Relaxed structures from a DFT study of H at the coincidence interface of Mo(110) with N-terminated WC-type TaN(0001)

They can include metastable forms and reference structures, such as a clean host or a free molecule. Learned potentials proposed many of the starting structures, and made any amorphous part.

A periodic cell (HMo89N56Ta42), relaxed in r2SCAN with the first 43 atoms held:
188
Lattice="0 7.7175 0 -13.6428 0 0 0.6107 1.8029 22.695" pbc="T T T"
Ta -2.503 2.002 19.205
Ta -5.38 2.527 19.199
Ta -0.578 4.255 19.222
Ta -3.467 4.739 19.202
Ta -6.343 5.292 19.223
Ta -1.54 6.986 19.209
Ta -4.421 7.488 19.194
Ta -7.311 8.058 19.226
Ta 0.396 9.234 19.241
Ta -8.296 3.112 19.259
Ta -11.268 3.704 19.316
Ta -9.288 5.874 19.284
Ta -12.262 6.477 19.276
Ta -10.272 8.638 19.3
N -6.949 1.996 20.497
N -7.91 4.771 20.52
N -5.987 6.945 20.514
N -8.869 7.511 20.513
N -9.873 2.564 20.58
N -13.005 3.226 20.629
N -2.207 3.646 20.614
N -5.044 4.138 20.58
N -0.305 5.943 20.621
N -3.147 6.373 20.606
N -12.034 8.201 20.637
N -1.248 8.647 20.626
N -4.09 9.1 20.596
N -10.993 5.407 20.696
Mo -2.553 1.939 22.058
Mo -5.4 2.187 22.071
Mo -0.736 4.326 22.074
Mo -3.5 4.634 22.053
Mo -12.505 6.724 22.143
Mo -1.613 6.983 22.061
Mo -4.436 7.294 22.051
Mo 0.211 9.377 22.099
Mo -10.798 1.793 22.237
Mo -8.129 2.03 22.219
Mo -9.119 4.539 22.16
Mo -6.352 4.677 22.176
Mo -9.86 7.12 22.222
Mo -7.203 7.239 22.205
Mo -11.783 4.179 22.285
Mo -2.373 1.396 1.627
Mo -7.854 1.479 1.622
Mo -5.092 1.477 1.608
Mo -3.272 4.004 1.607
Mo -6.008 4.054 1.604
Mo -1.458 6.5 1.639
Mo -6.918 6.628 1.624
Mo -4.185 6.605 1.599
Mo -11.495 3.921 1.744
Mo -0.557 3.902 1.678
Mo -8.783 4.022 1.654
Mo -12.415 6.463 1.732
Mo -9.679 6.572 1.734
Mo -13.32 1.308 1.755
Mo -10.589 1.386 1.76
Mo -9.655 2.679 3.933
Mo -6.931 2.732 3.872
Mo -4.208 2.738 3.854
Mo -1.494 2.717 3.907
Mo -13.317 5.26 3.937
Mo -10.569 5.25 3.946
Mo -7.835 5.282 3.89
Mo -5.113 5.314 3.862
Mo -2.397 5.295 3.881
Mo -8.744 7.837 3.924
Mo -0.583 7.845 3.926
Mo -6.023 7.888 3.862
Mo -3.301 7.872 3.868
Mo -12.408 2.682 3.964
Mo -11.488 7.821 3.966
Mo -7.831 1.383 6.12
Mo -5.12 1.41 6.074
Mo -2.39 1.439 6.102
Mo -8.754 3.946 6.125
Mo -6.023 3.97 6.065
Mo -3.294 4.007 6.096
Mo -9.665 6.522 6.136
Mo -6.93 6.535 6.099
Mo -4.21 6.568 6.086
Mo -1.488 6.586 6.128
Mo -13.319 1.427 6.165
Mo -10.579 1.385 6.155
Mo -11.497 3.97 6.161
Mo -0.585 4.011 6.152
Mo -12.409 6.555 6.166
Mo -6.941 2.585 8.35
Mo -4.195 2.747 8.275
Mo -7.854 5.121 8.299
Mo -5.116 5.238 8.308
Mo -8.782 7.745 8.33
Mo -3.292 7.947 8.314
Mo -9.655 2.59 8.352
Mo -12.367 2.681 8.414
Mo -1.476 2.81 8.393
Mo -10.557 5.177 8.375
Mo -13.287 5.302 8.416
Mo -2.39 5.394 8.365
Mo -11.46 7.782 8.398
Mo -6.034 7.756 8.354
Mo -0.561 7.921 8.408
H -7.688 6.592 9.656
Mo -10.276 1.043 10.638
Mo -13.172 1.423 10.632
Mo -2.437 1.807 10.611
Mo -5.348 2.571 10.628
Mo -8.345 3.263 10.64
Mo -11.246 3.746 10.64
Mo -0.494 4.108 10.621
Mo -3.409 4.586 10.629
Mo -9.324 6.014 10.647
Mo -12.211 6.451 10.637
Mo -1.466 6.803 10.613
Mo -4.361 7.417 10.635
Mo -6.339 5.392 10.652
Mo -7.357 8.231 10.667
N -4.115 1.415 12.014
N -2.135 3.593 12.031
N -5.11 4.225 12.035
N -3.118 6.347 12.018
N -1.159 8.57 12.044
N -7.064 2.09 12.071
N -9.956 2.647 12.068
N -12.858 3.113 12.065
N -8.032 4.852 12.075
N -10.916 5.385 12.062
N -0.186 5.838 12.056
N -6.089 7.019 12.058
N -8.995 7.62 12.069
N -11.888 8.109 12.067
Ta -2.485 1.976 13.443
Ta -5.416 2.567 13.45
Ta -3.46 4.736 13.445
Ta -4.438 7.508 13.446
Ta -13.2 1.46 13.468
Ta -8.342 3.163 13.477
Ta -11.255 3.698 13.481
Ta -0.53 4.2 13.46
Ta -6.395 5.344 13.463
Ta -9.313 5.92 13.482
Ta -12.226 6.439 13.475
Ta -1.506 6.943 13.45
Ta -7.369 8.115 13.473
Ta -10.286 8.671 13.482
N -4.109 1.45 14.883
N -7.038 2.032 14.912
N -9.962 2.593 14.935
N -12.873 3.123 14.919
N -2.156 3.65 14.887
N -5.086 4.215 14.891
N -8.015 4.795 14.923
N -10.932 5.343 14.934
N -0.204 5.869 14.907
N -3.132 6.406 14.883
N -6.061 6.981 14.901
N -8.99 7.554 14.93
N -11.903 8.092 14.927
N -1.18 8.617 14.894
Ta -2.484 2.003 16.325
Ta -5.409 2.556 16.327
Ta -0.535 4.222 16.345
Ta -3.458 4.756 16.323
Ta -6.385 5.318 16.342
Ta -1.509 6.97 16.332
Ta -4.433 7.513 16.321
Ta 0.439 1.473 16.359
Ta -8.337 3.126 16.368
Ta -11.258 3.685 16.39
Ta -9.312 5.886 16.381
Ta -12.231 6.438 16.375
Ta -7.361 8.081 16.352
Ta -10.286 8.646 16.386
N -4.1 1.441 17.748
N -7.024 2.008 17.768
N -9.961 2.577 17.827
N -12.886 3.145 17.806
N -2.164 3.66 17.761
N -5.073 4.199 17.755
N -8.004 4.771 17.789
N -10.941 5.339 17.838
N -0.218 5.892 17.787
N -3.131 6.406 17.751
N -6.044 6.958 17.757
N -8.985 7.53 17.804
N -11.915 8.104 17.818
N -1.191 8.635 17.771

A periodic cell (HMo89N56Ta42), relaxed in r2SCAN with the first 43 atoms held:
188
Lattice="0 7.7175 0 -13.6428 0 0 0.6107 1.8029 22.695" pbc="T T T"
Ta -2.503 2.002 19.205
Ta -5.38 2.527 19.199
Ta -0.578 4.255 19.222
Ta -3.467 4.739 19.202
Ta -6.343 5.292 19.223
Ta -1.54 6.986 19.209
Ta -4.421 7.488 19.194
Ta -7.311 8.058 19.226
Ta 0.396 9.234 19.241
Ta -8.296 3.112 19.259
Ta -11.268 3.704 19.316
Ta -9.288 5.874 19.284
Ta -12.262 6.477 19.276
Ta -10.272 8.638 19.3
N -6.949 1.996 20.497
N -7.91 4.771 20.52
N -5.987 6.945 20.514
N -8.869 7.511 20.513
N -9.873 2.564 20.58
N -13.005 3.226 20.629
N -2.207 3.646 20.614
N -5.044 4.138 20.58
N -0.305 5.943 20.621
N -3.147 6.373 20.606
N -12.034 8.201 20.637
N -1.248 8.647 20.626
N -4.09 9.1 20.596
N -10.993 5.407 20.696
Mo -2.553 1.939 22.058
Mo -5.4 2.187 22.071
Mo -0.736 4.326 22.074
Mo -3.5 4.634 22.053
Mo -12.505 6.724 22.143
Mo -1.613 6.983 22.061
Mo -4.436 7.294 22.051
Mo 0.211 9.377 22.099
Mo -10.798 1.793 22.237
Mo -8.129 2.03 22.219
Mo -9.119 4.539 22.16
Mo -6.352 4.677 22.176
Mo -9.86 7.12 22.222
Mo -7.203 7.239 22.205
Mo -11.783 4.179 22.285
Mo -2.377 1.403 1.628
Mo -7.856 1.484 1.622
Mo -5.095 1.484 1.608
Mo -3.275 4.011 1.607
Mo -6.011 4.059 1.604
Mo -1.461 6.508 1.639
Mo -6.92 6.633 1.624
Mo -4.188 6.611 1.6
Mo -11.497 3.927 1.744
Mo -0.56 3.908 1.677
Mo -8.784 4.028 1.654
Mo -12.418 6.469 1.732
Mo -9.68 6.579 1.734
Mo -13.323 1.315 1.754
Mo -10.591 1.393 1.759
Mo -9.657 2.693 3.933
Mo -6.935 2.747 3.874
Mo -1.499 2.729 3.906
Mo -4.213 2.751 3.856
Mo -13.321 5.272 3.937
Mo -10.572 5.262 3.944
Mo -7.837 5.297 3.889
Mo -5.117 5.328 3.862
Mo -2.403 5.307 3.883
Mo -8.746 7.852 3.922
Mo -6.028 7.903 3.864
Mo -3.306 7.886 3.869
Mo -0.59 7.856 3.925
Mo -12.414 2.695 3.961
Mo -11.492 7.833 3.962
Mo -10.588 1.403 6.144
Mo -7.842 1.405 6.124
Mo -5.125 1.432 6.076
Mo -2.397 1.457 6.103
Mo -8.749 3.977 6.129
Mo -6.033 3.99 6.074
Mo -3.3 4.026 6.097
Mo -9.671 6.543 6.134
Mo -6.932 6.556 6.096
Mo -4.214 6.587 6.088
Mo -1.495 6.603 6.129
Mo -13.327 1.442 6.163
Mo -11.502 3.989 6.155
Mo -0.592 4.028 6.152
Mo -12.418 6.572 6.161
Mo -9.711 2.651 8.325
Mo -4.201 2.775 8.278
Mo -7.863 5.177 8.333
Mo -5.125 5.279 8.302
Mo -8.77 7.739 8.32
Mo -6.036 7.785 8.347
Mo -3.297 7.972 8.322
Mo -6.95 2.614 8.361
Mo -12.383 2.698 8.407
Mo -1.482 2.827 8.395
Mo -10.564 5.212 8.37
Mo -13.291 5.317 8.413
Mo -2.396 5.411 8.371
Mo -11.469 7.802 8.39
Mo -0.566 7.933 8.409
H -8.622 1.582 9.649
Mo -10.278 1.022 10.647
Mo -13.169 1.431 10.63
Mo -2.435 1.798 10.609
Mo -5.332 2.547 10.631
Mo -11.24 3.757 10.637
Mo -0.489 4.112 10.621
Mo -3.405 4.567 10.628
Mo -6.345 5.374 10.64
Mo -9.305 6.011 10.638
Mo -12.206 6.451 10.637
Mo -1.458 6.804 10.613
Mo -4.361 7.384 10.633
Mo -8.327 3.257 10.66
Mo -7.31 8.15 10.666
N -4.106 1.397 12.012
N -2.128 3.586 12.034
N -5.101 4.201 12.035
N -3.109 6.335 12.021
N -1.154 8.565 12.044
N -7.055 2.064 12.067
N -9.954 2.641 12.068
N -12.852 3.112 12.063
N -8.026 4.843 12.069
N -10.915 5.379 12.066
N -0.18 5.835 12.058
N -6.082 6.997 12.055
N -8.989 7.6 12.076
N -11.876 8.109 12.059
Ta -2.479 1.968 13.443
Ta -3.456 4.726 13.445
Ta -4.431 7.495 13.446
Ta -13.194 1.456 13.466
Ta -5.411 2.553 13.451
Ta -8.336 3.15 13.479
Ta -11.251 3.693 13.481
Ta -0.525 4.195 13.459
Ta -6.389 5.328 13.461
Ta -9.309 5.91 13.481
Ta -12.222 6.434 13.475
Ta -1.499 6.938 13.451
Ta -7.364 8.102 13.473
Ta -10.279 8.664 13.484
N -4.104 1.441 14.882
N -7.034 2.022 14.911
N -9.958 2.587 14.935
N -12.87 3.118 14.919
N -2.152 3.645 14.887
N -5.082 4.205 14.89
N -8.01 4.786 14.923
N -10.929 5.338 14.934
N -0.2 5.865 14.907
N -3.127 6.399 14.883
N -6.057 6.971 14.9
N -8.986 7.547 14.93
N -11.899 8.088 14.927
N -1.176 8.613 14.895
Ta -2.481 1.999 16.325
Ta -5.406 2.55 16.328
Ta -0.532 4.218 16.345
Ta -3.456 4.751 16.323
Ta -6.382 5.312 16.341
Ta -1.507 6.967 16.332
Ta -4.43 7.507 16.321
Ta 0.441 1.469 16.358
Ta -8.334 3.121 16.368
Ta -11.255 3.681 16.39
Ta -9.309 5.881 16.381
Ta -12.228 6.435 16.375
Ta -7.358 8.075 16.352
Ta -10.283 8.642 16.386
N -4.099 1.439 17.748
N -7.022 2.005 17.768
N -9.96 2.575 17.827
N -12.884 3.143 17.806
N -2.162 3.658 17.761
N -5.072 4.196 17.755
N -8.002 4.768 17.789
N -10.94 5.337 17.838
N -0.216 5.89 17.787
N -3.13 6.403 17.751
N -6.043 6.955 17.757
N -8.983 7.527 17.803
N -11.913 8.102 17.818
N -1.189 8.633 17.771

A periodic cell (HMo89N56Ta42), relaxed in r2SCAN with the first 43 atoms held:
188
Lattice="0 7.7175 0 -13.6428 0 0 0.6107 1.8029 22.695" pbc="T T T"
Ta -2.503 2.002 19.205
Ta -5.38 2.527 19.199
Ta -0.578 4.255 19.222
Ta -3.467 4.739 19.202
Ta -6.343 5.292 19.223
Ta -1.54 6.986 19.209
Ta -4.421 7.488 19.194
Ta -7.311 8.058 19.226
Ta 0.396 9.234 19.241
Ta -8.296 3.112 19.259
Ta -11.268 3.704 19.316
Ta -9.288 5.874 19.284
Ta -12.262 6.477 19.276
Ta -10.272 8.638 19.3
N -6.949 1.996 20.497
N -7.91 4.771 20.52
N -5.987 6.945 20.514
N -8.869 7.511 20.513
N -9.873 2.564 20.58
N -13.005 3.226 20.629
N -2.207 3.646 20.614
N -5.044 4.138 20.58
N -0.305 5.943 20.621
N -3.147 6.373 20.606
N -12.034 8.201 20.637
N -1.248 8.647 20.626
N -4.09 9.1 20.596
N -10.993 5.407 20.696
Mo -2.553 1.939 22.058
Mo -5.4 2.187 22.071
Mo -0.736 4.326 22.074
Mo -3.5 4.634 22.053
Mo -12.505 6.724 22.143
Mo -1.613 6.983 22.061
Mo -4.436 7.294 22.051
Mo 0.211 9.377 22.099
Mo -10.798 1.793 22.237
Mo -8.129 2.03 22.219
Mo -9.119 4.539 22.16
Mo -6.352 4.677 22.176
Mo -9.86 7.12 22.222
Mo -7.203 7.239 22.205
Mo -11.783 4.179 22.285
Mo -2.369 1.387 1.627
Mo -7.852 1.471 1.622
Mo -5.089 1.47 1.608
Mo -6.006 4.047 1.603
Mo -3.269 3.996 1.605
Mo -1.453 6.491 1.638
Mo -6.915 6.621 1.624
Mo -4.181 6.596 1.598
Mo -11.492 3.914 1.744
Mo -0.553 3.893 1.678
Mo -8.781 4.014 1.654
Mo -12.412 6.455 1.733
Mo -9.676 6.565 1.735
Mo -13.316 1.3 1.755
Mo -10.587 1.377 1.76
Mo -9.651 2.664 3.936
Mo -6.928 2.714 3.873
Mo -4.203 2.721 3.853
Mo -1.488 2.703 3.905
Mo -13.31 5.246 3.938
Mo -10.565 5.234 3.948
Mo -7.832 5.265 3.892
Mo -5.107 5.296 3.861
Mo -2.392 5.279 3.88
Mo -8.74 7.819 3.923
Mo -0.577 7.83 3.926
Mo -6.018 7.87 3.858
Mo -3.293 7.855 3.863
Mo -12.403 2.668 3.965
Mo -11.481 7.806 3.968
Mo -7.834 1.349 6.113
Mo -5.107 1.382 6.058
Mo -2.381 1.415 6.098
Mo -8.748 3.925 6.129
Mo -6.024 3.945 6.069
Mo -3.289 3.983 6.096
Mo -9.655 6.497 6.147
Mo -6.919 6.506 6.1
Mo -4.206 6.539 6.085
Mo -1.48 6.564 6.123
Mo -13.311 1.407 6.166
Mo -10.576 1.363 6.157
Mo -11.487 3.95 6.165
Mo -0.578 3.991 6.151
Mo -12.401 6.536 6.169
Mo -6.934 2.505 8.292
Mo -4.188 2.696 8.272
Mo -7.851 5.126 8.332
Mo -5.115 5.196 8.32
Mo -8.747 7.687 8.338
Mo -3.278 7.912 8.301
Mo -9.644 2.553 8.355
Mo -12.36 2.663 8.417
Mo -1.47 2.789 8.389
Mo -10.542 5.15 8.386
Mo -13.278 5.285 8.416
Mo -2.384 5.366 8.358
Mo -6.026 7.713 8.353
Mo -11.445 7.76 8.406
Mo -0.553 7.902 8.406
H -6.749 3.847 9.71
Mo -10.285 1.035 10.64
Mo -13.174 1.419 10.631
Mo -2.45 1.819 10.613
Mo -5.355 2.609 10.637
Mo -8.371 3.274 10.646
Mo -11.25 3.748 10.64
Mo -0.502 4.104 10.62
Mo -3.411 4.613 10.634
Mo -9.315 6.036 10.638
Mo -12.215 6.446 10.639
Mo -1.466 6.807 10.61
Mo -4.37 7.455 10.631
Mo -7.378 8.225 10.643
Mo -6.376 5.484 10.669
N -4.131 1.447 12.013
N -2.142 3.604 12.028
N -5.118 4.253 12.047
N -3.127 6.363 12.015
N -1.166 8.578 12.04
N -7.071 2.099 12.071
N -9.957 2.655 12.062
N -12.863 3.116 12.063
N -8.036 4.877 12.067
N -10.926 5.386 12.069
N -0.192 5.842 12.055
N -6.099 7.053 12.068
N -8.998 7.627 12.068
N -11.894 8.11 12.068
Ta -2.49 1.987 13.443
Ta -3.466 4.751 13.446
Ta -1.512 6.952 13.449
Ta -4.443 7.526 13.445
Ta -13.205 1.466 13.468
Ta -5.423 2.585 13.452
Ta -8.346 3.174 13.476
Ta -11.26 3.704 13.481
Ta -0.535 4.206 13.459
Ta -6.4 5.361 13.467
Ta -9.32 5.929 13.481
Ta -12.232 6.444 13.476
Ta -7.375 8.131 13.47
Ta -10.29 8.678 13.482
N -4.113 1.461 14.883
N -7.043 2.043 14.911
N -9.965 2.599 14.935
N -12.877 3.128 14.919
N -2.16 3.658 14.887
N -5.09 4.226 14.893
N -8.019 4.804 14.923
N -10.937 5.348 14.935
N -0.209 5.875 14.906
N -3.136 6.416 14.883
N -6.065 6.994 14.902
N -8.994 7.562 14.93
N -11.906 8.097 14.927
N -1.184 8.624 14.893
Ta -2.486 2.009 16.325
Ta -5.412 2.563 16.328
Ta -0.538 4.226 16.345
Ta -3.461 4.763 16.323
Ta -6.388 5.325 16.343
Ta -1.512 6.975 16.332
Ta -4.435 7.52 16.321
Ta 0.436 1.477 16.358
Ta -8.34 3.132 16.368
Ta -11.261 3.689 16.39
Ta -9.315 5.891 16.381
Ta -12.234 6.442 16.375
Ta -7.364 8.087 16.352
Ta -10.288 8.65 16.386
N -4.102 1.445 17.748
N -7.025 2.012 17.768
N -9.963 2.58 17.827
N -12.887 3.147 17.806
N -2.165 3.663 17.761
N -5.075 4.202 17.756
N -8.005 4.775 17.79
N -10.943 5.341 17.838
N -0.219 5.894 17.787
N -3.133 6.409 17.751
N -6.046 6.962 17.757
N -8.986 7.533 17.804
N -11.916 8.106 17.818
N -1.192 8.637 17.771

A periodic cell (HMo89N56Ta42), relaxed in r2SCAN with the first 43 atoms held:
188
Lattice="0 7.7175 0 -13.6428 0 0 0.6107 1.8029 22.695" pbc="T T T"
Ta -2.503 2.002 19.205
Ta -5.38 2.527 19.199
Ta -0.578 4.255 19.222
Ta -3.467 4.739 19.202
Ta -6.343 5.292 19.223
Ta -1.54 6.986 19.209
Ta -4.421 7.488 19.194
Ta -7.311 8.058 19.226
Ta 0.396 9.234 19.241
Ta -8.296 3.112 19.259
Ta -11.268 3.704 19.316
Ta -9.288 5.874 19.284
Ta -12.262 6.477 19.276
Ta -10.272 8.638 19.3
N -6.949 1.996 20.497
N -7.91 4.771 20.52
N -5.987 6.945 20.514
N -8.869 7.511 20.513
N -9.873 2.564 20.58
N -13.005 3.226 20.629
N -2.207 3.646 20.614
N -5.044 4.138 20.58
N -0.305 5.943 20.621
N -3.147 6.373 20.606
N -12.034 8.201 20.637
N -1.248 8.647 20.626
N -4.09 9.1 20.596
N -10.993 5.407 20.696
Mo -2.553 1.939 22.058
Mo -5.4 2.187 22.071
Mo -0.736 4.326 22.074
Mo -3.5 4.634 22.053
Mo -12.505 6.724 22.143
Mo -1.613 6.983 22.061
Mo -4.436 7.294 22.051
Mo 0.211 9.377 22.099
Mo -10.798 1.793 22.237
Mo -8.129 2.03 22.219
Mo -9.119 4.539 22.16
Mo -6.352 4.677 22.176
Mo -9.86 7.12 22.222
Mo -7.203 7.239 22.205
Mo -11.783 4.179 22.285
Mo -2.37 1.391 1.626
Mo -7.853 1.475 1.622
Mo -5.09 1.473 1.607
Mo -6.007 4.05 1.602
Mo -3.269 3.999 1.605
Mo -1.454 6.495 1.639
Mo -6.916 6.624 1.623
Mo -4.183 6.6 1.598
Mo -11.493 3.917 1.744
Mo -0.553 3.897 1.677
Mo -8.781 4.019 1.654
Mo -12.413 6.459 1.733
Mo -9.678 6.568 1.733
Mo -13.317 1.303 1.755
Mo -10.587 1.382 1.76
Mo -9.653 2.67 3.934
Mo -6.93 2.722 3.872
Mo -4.204 2.728 3.851
Mo -1.49 2.708 3.906
Mo -10.565 5.241 3.947
Mo -13.311 5.252 3.939
Mo -7.835 5.271 3.886
Mo -5.109 5.303 3.858
Mo -2.391 5.285 3.877
Mo -8.74 7.828 3.923
Mo -0.578 7.836 3.926
Mo -6.02 7.878 3.859
Mo -3.296 7.863 3.865
Mo -12.404 2.675 3.965
Mo -11.484 7.813 3.967
Mo -7.834 1.37 6.116
Mo -5.115 1.396 6.063
Mo -2.383 1.425 6.096
Mo -8.745 3.938 6.132
Mo -6.022 3.955 6.064
Mo -3.291 3.992 6.097
Mo -9.662 6.511 6.142
Mo -6.925 6.516 6.093
Mo -4.199 6.549 6.076
Mo -1.483 6.573 6.126
Mo -13.313 1.416 6.167
Mo -10.575 1.375 6.156
Mo -11.489 3.959 6.165
Mo -0.579 4 6.153
Mo -12.402 6.545 6.168
Mo -6.943 2.582 8.34
Mo -4.189 2.721 8.264
Mo -7.848 5.128 8.325
Mo -5.122 5.206 8.314
Mo -8.753 7.701 8.331
Mo -6.033 7.704 8.292
Mo -3.28 7.922 8.305
Mo -9.644 2.568 8.355
Mo -12.36 2.669 8.416
Mo -1.473 2.799 8.391
Mo -10.542 5.161 8.384
Mo -13.279 5.291 8.416
Mo -2.384 5.377 8.365
Mo -11.449 7.769 8.404
Mo -0.554 7.91 8.406
H -5.694 0.899 9.962
Mo -10.28 1.034 10.64
Mo -13.177 1.42 10.631
Mo -2.442 1.811 10.61
Mo -5.355 2.662 10.647
Mo -8.346 3.272 10.64
Mo -11.247 3.744 10.642
Mo -0.494 4.105 10.62
Mo -3.411 4.596 10.637
Mo -6.382 5.42 10.644
Mo -9.316 6.015 10.642
Mo -12.209 6.447 10.639
Mo -1.463 6.803 10.611
Mo -4.343 7.397 10.64
Mo -7.416 8.204 10.649
N -4.115 1.435 12.02
N -2.136 3.598 12.032
N -3.116 6.353 12.022
N -1.163 8.573 12.043
N -7.075 2.098 12.064
N -9.959 2.647 12.069
N -12.86 3.113 12.065
N -5.118 4.249 12.052
N -8.036 4.862 12.069
N -10.924 5.381 12.069
N -0.187 5.839 12.056
N -6.102 7.021 12.065
N -8.998 7.62 12.065
N -11.891 8.109 12.067
Ta -2.488 1.981 13.444
Ta -3.462 4.744 13.448
Ta -4.441 7.516 13.446
Ta -13.203 1.462 13.468
Ta -5.421 2.576 13.453
Ta -8.346 3.167 13.476
Ta -11.259 3.699 13.483
Ta -0.533 4.202 13.46
Ta -6.4 5.353 13.464
Ta -9.319 5.922 13.481
Ta -12.229 6.44 13.477
Ta -1.506 6.947 13.451
Ta -7.373 8.122 13.468
Ta -10.289 8.673 13.483
N -4.112 1.455 14.882
N -7.041 2.035 14.91
N -9.965 2.594 14.935
N -12.876 3.124 14.92
N -2.158 3.654 14.888
N -5.088 4.22 14.893
N -8.018 4.799 14.923
N -10.935 5.345 14.935
N -0.206 5.871 14.907
N -3.134 6.411 14.884
N -6.064 6.988 14.9
N -8.992 7.557 14.929
N -11.905 8.094 14.928
N -1.183 8.62 14.895
Ta -2.485 2.006 16.325
Ta -5.411 2.559 16.328
Ta -0.537 4.223 16.345
Ta -3.46 4.759 16.323
Ta -6.387 5.321 16.342
Ta -1.511 6.973 16.333
Ta -4.434 7.516 16.321
Ta 0.437 1.474 16.359
Ta -8.339 3.128 16.368
Ta -11.26 3.686 16.39
Ta -9.313 5.888 16.381
Ta -12.233 6.44 16.376
Ta -7.363 8.084 16.351
Ta -10.287 8.647 16.386
N -4.101 1.443 17.748
N -7.025 2.009 17.768
N -9.962 2.578 17.828
N -12.887 3.146 17.806
N -2.164 3.661 17.761
N -5.074 4.2 17.756
N -8.005 4.773 17.789
N -10.942 5.34 17.838
N -0.218 5.892 17.787
N -3.132 6.407 17.751
N -6.045 6.96 17.757
N -8.985 7.531 17.803
N -11.916 8.105 17.818
N -1.192 8.636 17.771
